Relaxed surfaces of Sc2Se3 (R-3c)

Miller indices refer to the conventional cell with roughly a = 6.8 Å, c = 18.4 Å. A slab's termination, or an adsorbate's site, needn't be the most stable one. Unless it was free, the lattice is the bulk crystal's, which may come from another functional.

A (0001) slab (12 Sc and 18 Se atoms), relaxed in r2SCAN:
30
Lattice="6.7449 0 0 -3.3725 5.8413 0 0 0 32.9976" pbc="T T F"
Se 2.28 0.056 8.717
Se 5.556 1.947 8.717
Se 2.281 3.838 8.717
Sc 0 0 9.945
Sc 0 3.894 9.969
Sc 3.372 1.947 10.153
Se 1.035 1.973 11.812
Se -2.182 3.958 11.812
Se 1.146 5.752 11.812
Sc 0 0 13.336
Sc 0 3.894 13.49
Se -1.038 1.872 14.973
Se 2.271 4.006 14.973
Se -1.232 5.805 14.973
Sc 3.372 1.947 16.278
Sc 0 0 16.719
Se 4.411 0.075 18.025
Se 1.232 1.984 18.025
Se 4.474 3.782 18.025
Sc 0 3.894 19.508
Sc 3.372 1.947 19.662
Se -1.146 2.037 21.185
Se 2.182 3.83 21.185
Se -1.035 5.816 21.185
Sc 0 0 22.845
Sc 0 3.894 23.029
Sc 3.372 1.947 23.052
Se 4.561 0 24.281
Se 1.092 1.891 24.281
Se -2.281 3.95 24.281
